Relaxed structures: P-6m2 MoP(10-10) on Pnma CaSc2O4(001)

3 cells of MoP(10-10) on 1 of CaSc2O4(001), with [0001] along [010]; the film is strained by −1.3% and −2.8% in the plane and +1.3% along its normal. The learned potential PET-MAD placed the film on the substrate, for up to three pairs of terminations. DFT then relaxed up to 6 Å on each side of the interface, with the rest of the substrate held and the rest of the film rigid, and the same atoms of each slab alone.

The interface (8 Ca, 15 Mo, 32 O, 15 P and 16 Sc atoms), relaxed in r2SCAN+rVV10:
86
Lattice="3.1395 0 0 0 9.4215 0 0 0 50.4" pbc="T T F"
O 2.358 0.22 7.668
O 0.786 6.764 8.249
Ca 2.357 2.308 8.424
Sc 0.788 8.822 8.58
Sc 2.356 5.635 8.726
O 0.786 4.053 8.778
O 0.786 1.339 9.773
O 2.355 8.338 10.198
O 2.356 5.462 10.718
Sc 2.356 0.749 11.121
Sc 0.787 4.044 11.128
Ca 0.785 7.195 11.512
O 2.355 2.816 11.807
O 0.786 0.238 12.332
O 0.785 4.907 13.02
O 2.355 7.46 13.503
Ca 0.785 2.409 13.719
Sc 2.355 5.465 14.23
Sc 0.785 8.754 14.173
O 2.355 0.754 14.574
O 2.355 3.539 15.157
O 0.785 5.883 15.68
O 0.785 8.667 16.263
Sc 0.785 3.957 16.607
Sc 2.355 0.668 16.664
Ca 2.355 7.013 17.118
O 0.785 1.962 17.334
O 2.355 4.515 17.817
O 2.355 9.226 18.572
O 0.785 6.673 19.054
Ca 2.355 2.302 19.27
Sc 2.355 5.378 19.725
Sc 0.785 8.667 19.781
O 0.785 3.956 20.126
O 0.785 1.172 20.709
O 2.355 8.25 21.231
O 2.355 5.465 21.815
Sc 2.355 0.754 22.159
Sc 0.785 4.043 22.215
Ca 0.785 7.119 22.67
O 2.355 2.749 22.886
O 0.785 0.196 23.368
O 0.785 4.955 24.068
O 2.354 7.486 24.609
Ca 0.785 2.369 24.871
Sc 2.354 5.49 25.238
Sc 0.785 8.772 25.282
O 2.354 0.727 25.661
O 2.354 3.654 26.203
O 0.785 5.891 26.702
O 0.785 8.657 27.427
Sc 0.785 3.945 27.593
O 0.785 1.981 27.75
Sc 2.354 0.742 27.773
Ca 2.354 6.997 28.002
O 2.354 4.716 28.868
P 2.354 1.679 30.524
P 2.354 4.773 30.538
P 2.354 7.978 30.584
Mo 0.784 6.351 31.628
Mo 0.784 0.125 31.662
Mo 0.784 3.233 31.659
P 2.354 0.101 33.483
P 2.354 3.244 33.493
P 2.354 6.385 33.468
Mo 0.784 4.817 34.448
Mo 0.784 1.669 34.461
Mo 0.784 7.954 34.461
P 2.354 1.674 36.322
P 2.354 4.815 36.322
P 2.354 7.955 36.322
Mo 0.784 0.104 37.284
Mo 0.784 3.244 37.284
Mo 0.784 6.385 37.284
P 2.352 0.105 39.152
P 2.352 3.246 39.152
P 2.352 6.386 39.152
Mo 0.784 1.674 40.112
Mo 0.784 4.814 40.112
Mo 0.784 7.955 40.112
P 2.354 1.672 42.013
P 2.354 4.813 42.013
P 2.354 7.953 42.013
Mo 0.783 0.104 42.775
Mo 0.783 3.244 42.775
Mo 0.783 6.385 42.775

The strained slab of P-6m2 MoP(10-10) alone (15 Mo and 15 P atoms), relaxed in r2SCAN+rVV10:
30
Lattice="3.1395 0 0 0 9.4215 0 0 0 25.6" pbc="T T F"
P 2.354 1.68 6.628
P 2.354 4.82 6.628
P 2.354 7.961 6.628
Mo 0.784 0.109 7.74
Mo 0.784 3.25 7.74
Mo 0.784 6.39 7.74
P 2.354 0.109 9.556
P 2.354 3.25 9.557
P 2.354 6.39 9.557
Mo 0.784 1.68 10.535
Mo 0.784 4.82 10.535
Mo 0.784 7.961 10.535
P 2.354 1.68 12.398
P 2.354 4.82 12.398
P 2.354 7.961 12.398
Mo 0.784 0.109 13.36
Mo 0.784 3.25 13.36
Mo 0.784 6.39 13.36
P 2.352 0.111 15.228
P 2.352 3.251 15.228
P 2.352 6.392 15.228
Mo 0.784 1.679 16.188
Mo 0.784 4.82 16.188
Mo 0.784 7.96 16.188
P 2.354 1.678 18.089
P 2.354 4.819 18.089
P 2.354 7.959 18.089
Mo 0.784 0.109 18.851
Mo 0.784 3.25 18.851
Mo 0.784 6.39 18.851
